Relaxed crystal structures

NbTe2 (R3m), relaxed in r2SCAN+D4:
{"group": "R3m", "cell": {"a": 3.714, "c": 21.166}, "sites": [["Nb", "3a", 0, 0, 0], ["Te", "3a", 0, 0, 0.2476], ["Te", "3a", 0, 0, 0.4195]]}

TaTe2 (R3m), relaxed in r2SCAN+D4:
{"group": "R3m", "cell": {"a": 3.696, "c": 21.316}, "sites": [["Ta", "3a", 0, 0, 0], ["Te", "3a", 0, 0, 0.2483], ["Te", "3a", 0, 0, 0.4186]]}

TiMoTe4 (Pm), relaxed in r2SCAN+D4:
{"group": "Pm", "cell": {"a": 6.379, "b": 3.652, "c": 7.216, "beta": 107.24}, "sites": [["Ti", "1a", 0, 0, 0], ["Mo", "1b", 0.4969, 0.5, 0.0004], ["Te", "1a", 0.4206, 0, 0.2567], ["Te", "1a", 0.2488, 0, 0.7442], ["Te", "1b", 0.9171, 0.5, 0.2575], ["Te", "1b", 0.7447, 0.5, 0.7443]]}

TiTe2 (R3m), relaxed in r2SCAN+D4:
{"group": "R3m", "cell": {"a": 3.761, "c": 20.742}, "sites": [["Ti", "3a", 0, 0, 0], ["Te", "3a", 0, 0, 0.2491], ["Te", "3a", 0, 0, 0.4183]]}

NbTe2 (R-3c), relaxed in r2SCAN+D4:
{"group": "R-3c", "cell": {"a": 9.77, "c": 43.985}, "sites": [["Nb", "6b", 0, 0, 0], ["Nb", "36f", 0.4237, 0.291, 0.0001], ["Te", "36f", 0.2386, 0.0498, 0.0417], ["Te", "36f", 0.5232, 0.9011, 0.0415], ["Te", "12c", "2/3", "1/3", 0.0399]]}

NbTe2 (R-3c), relaxed in r2SCAN+D4:
{"group": "R-3c", "cell": {"a": 13.245, "c": 44.564}, "sites": [["Nb", "6b", 0, 0, 0], ["Nb", "36f", 0.2121, 0.9317, 0.0002], ["Nb", "36f", 0.5115, 0.1518, -0.0001], ["Te", "36f", 0.1737, 0.0492, 0.9552], ["Te", "36f", 0.6511, 0.898, 0.9566], ["Te", "36f", 0.4042, 0.9698, 0.9614], ["Te", "36f", 0.4845, 0.2916, 0.9614], ["Te", "12c", "1/3", "2/3", 0.9611]]}

NbTe2 (R-3c), relaxed in rev-vdW-DF2:
{"group": "R-3c", "cell": {"a": 13.14, "c": 43.932}, "sites": [["Nb", "6b", 0, 0, 0], ["Nb", "36f", 0.2121, 0.9316, 0.0004], ["Nb", "36f", 0.5115, 0.1513, 0], ["Te", "36f", 0.1741, 0.0488, 0.954], ["Te", "36f", 0.6512, 0.8978, 0.9553], ["Te", "36f", 0.4037, 0.9693, 0.9602], ["Te", "36f", 0.4849, 0.2924, 0.9604], ["Te", "12c", "1/3", "2/3", 0.96]]}

NbTe2 (Cc), relaxed in r2SCAN+D4:
{"group": "Cc", "cell": {"a": 11.18, "b": 19.176, "c": 13.911, "beta": 89.67}, "sites": [["Nb", "4a", 0, 0.0552, 0], ["Nb", "4a", 0.1651, 0.2212, 0.0004], ["Nb", "4a", 0.3266, 0.3852, -0.0012], ["Nb", "4a", 0.8662, 0.2097, 0.9962], ["Nb", "4a", 0.0313, 0.3763, 0.9967], ["Nb", "4a", 0.1958, 0.5416, 0.994], ["Nb", "4a", 0.1308, 0.8993, 0.0042], ["Nb", "4a", 0.2984, 0.0654, 0.0041], ["Nb", "4a", 0.4614, 0.231, 0.0022], ["Te", "4a", 0.1607, 0.0005, 0.1416], ["Te", "4a", 0.3255, 0.1666, 0.1419], ["Te", "4a", 0.4911, 0.3328, 0.1381], ["Te", "4a", 0.8361, 0.1081, 0.8605], ["Te", "4a", 0.0036, 0.275, 0.8596], ["Te", "4a", 0.1664, 0.4403, 0.8566], ["Te", "4a", 0.0047, 0.1634, 0.1389], ["Te", "4a", 0.1691, 0.3294, 0.1396], ["Te", "4a", 0.3368, 0.4958, 0.1342], ["Te", "4a", 0.9901, 0.945, 0.8641], ["Te", "4a", 0.1596, 0.112, 0.8625], ["Te", "4a", 0.3232, 0.2773, 0.8592], ["Te", "4a", 0.6605, 0.1655, 0.1035], ["Te", "4a", 0.8284, 0.3326, 0.1074], ["Te", "4a", 0.9955, 0.4992, 0.1079], ["Te", "4a", 0.3336, 0.9419, 0.8945], ["Te", "4a", 0.4989, 0.1083, 0.8914], ["Te", "4a", 0.6671, 0.2752, 0.8959]]}

Ta7Nb6Te26 (R-3c), relaxed in r2SCAN+D4:
{"group": "R-3c", "cell": {"a": 13.244, "c": 44.469}, "sites": [["Ta", "6b", 0, 0, 0], ["Ta", "36f", 0.2118, 0.9313, 0.0002], ["Nb", "36f", 0.5104, 0.1518, -0.0001], ["Te", "36f", 0.1736, 0.0491, 0.9553], ["Te", "36f", 0.6523, 0.8988, 0.9566], ["Te", "36f", 0.4031, 0.969, 0.9616], ["Te", "36f", 0.4841, 0.2923, 0.9615], ["Te", "12c", "1/3", "2/3", 0.9611]]}

Ta6Nb7Te26 (R-3c), relaxed in r2SCAN+D4:
{"group": "R-3c", "cell": {"a": 13.283, "c": 44.62}, "sites": [["Nb", "6b", 0, 0, 0], ["Nb", "36f", 0.2098, 0.9322, 0.0001], ["Ta", "36f", 0.511, 0.1501, 0.0003], ["Te", "36f", 0.1731, 0.0492, 0.955], ["Te", "36f", 0.6513, 0.8988, 0.9567], ["Te", "36f", 0.4039, 0.97, 0.9619], ["Te", "36f", 0.4851, 0.2913, 0.9624], ["Te", "12c", "1/3", "2/3", 0.9616]]}

TaTe2 (C2/c), relaxed in r2SCAN+D4:
{"group": "C2/c", "cell": {"a": 13.278, "b": 22.982, "c": 15.01, "beta": 97.39}, "sites": [["Ta", "4c", 0.25, 0.25, 0], ["Ta", "8f", 0.3204, 0.1107, 0.0016], ["Ta", "8f", 0.4222, 0.3551, -0.0001], ["Ta", "8f", 0.0077, 0.2847, 0.001], ["Ta", "8f", 0.5793, 0.0696, -0.0004], ["Ta", "8f", 0.353, 0.5052, -0.0004], ["Ta", "8f", 0.8151, 0.1738, 0.0007], ["Te", "8f", 0.3815, 0.1887, 0.1349], ["Te", "8f", 0.3051, 0.3372, 0.1337], ["Te", "8f", 0.1217, 0.2247, 0.1348], ["Te", "8f", 0.0464, 0.3747, 0.1292], ["Te", "8f", 0.1943, 0.0758, 0.1305], ["Te", "8f", 0.5661, 0.2996, 0.1273], ["Te", "8f", 0.452, 0.0329, 0.1141], ["Te", "8f", 0.4995, 0.4515, 0.1119], ["Te", "8f", 0.8476, 0.2665, 0.1113], ["Te", "8f", 0.6541, 0.1531, 0.1126], ["Te", "8f", 0.2173, 0.4921, 0.1144], ["Te", "8f", 0.9279, 0.1041, 0.115], ["Te", "8f", 0.7672, 0.4167, 0.1154]]}

Ta2Nb11Te26 (C2/c), relaxed in r2SCAN+D4:
{"group": "C2/c", "cell": {"a": 13.26, "b": 22.969, "c": 15.009, "beta": 97.39}, "sites": [["Nb", "4c", 0.25, 0.25, 0], ["Nb", "8f", 0.3202, 0.1099, 0.0018], ["Nb", "8f", 0.4245, 0.3568, -0.0007], ["Nb", "8f", 0.0058, 0.2829, 0.0016], ["Ta", "8f", 0.5891, 0.0689, 0.0007], ["Nb", "8f", 0.3575, 0.5048, -0.0003], ["Nb", "8f", 0.8178, 0.1732, 0.0015], ["Te", "8f", 0.3829, 0.1888, 0.1344], ["Te", "8f", 0.3052, 0.3374, 0.1332], ["Te", "8f", 0.1221, 0.224, 0.1351], ["Te", "8f", 0.0429, 0.3753, 0.1264], ["Te", "8f", 0.1957, 0.0753, 0.1317], ["Te", "8f", 0.5661, 0.3003, 0.1289], ["Te", "8f", 0.4548, 0.0326, 0.1129], ["Te", "8f", 0.4998, 0.4517, 0.1163], ["Te", "8f", 0.846, 0.2661, 0.1126], ["Te", "8f", 0.6555, 0.1532, 0.1147], ["Te", "8f", 0.2202, 0.4914, 0.1157], ["Te", "8f", 0.9286, 0.104, 0.1185], ["Te", "8f", 0.7654, 0.417, 0.1174]]}

TaTe2 (C2/m), relaxed in r2SCAN+D4:
{"group": "C2/m", "cell": {"a": 15.136, "b": 10.969, "c": 9.492, "beta": 111.55}, "sites": [["Ta", "2a", 0, 0, 0], ["Ta", "4g", 0, 0.3039, 0], ["Ta", "4i", 0.3616, 0, 0.7082], ["Ta", "8j", 0.1409, 0.162, 0.2886], ["Te", "4i", 0.0081, 0, 0.3079], ["Te", "4i", 0.296, 0, 0.3782], ["Te", "4i", 0.3665, 0, 0.9876], ["Te", "8j", 0.0091, 0.3293, 0.3057], ["Te", "8j", 0.1516, 0.1612, 0.0128], ["Te", "8j", 0.2074, 0.1663, 0.6201]]}

TaTe2 (P-1), relaxed in r2SCAN+D4:
{"group": "P-1", "cell": {"a": 13.318, "b": 13.314, "c": 9.575, "alpha": 99.09, "beta": 50.19, "gamma": 119.99}, "sites": [["Ta", "1a", 0, 0, 0], ["Ta", "2i", 0.2089, 0.9314, 0.0009], ["Ta", "2i", 0.069, 0.2786, -0.0003], ["Ta", "2i", 0.7217, 0.7905, 0.0009], ["Ta", "2i", 0.5115, 0.1504, -0.0014], ["Ta", "2i", 0.8505, 0.3616, -0.0003], ["Ta", "2i", 0.6394, 0.4889, 0.0009], ["Te", "2i", 0.0224, 0.0064, 0.2793], ["Te", "2i", 0.8009, 0.0804, 0.2782], ["Te", "2i", 0.726, 0.7833, 0.28], ["Te", "2i", 0.5075, 0.8584, 0.2692], ["Te", "2i", 0.9552, 0.7092, 0.2679], ["Te", "2i", 0.1047, 0.3069, 0.2672], ["Te", "2i", 0.2766, 0.9323, 0.2341], ["Te", "2i", 0.904, 0.3972, 0.2365], ["Te", "2i", 0.4389, 0.5607, 0.2354], ["Te", "2i", 0.3582, 0.2542, 0.234], ["Te", "2i", 0.5836, 0.1575, 0.2332], ["Te", "2i", 0.6777, 0.4787, 0.239], ["Te", "2i", 0.2043, 0.629, 0.2393]]}
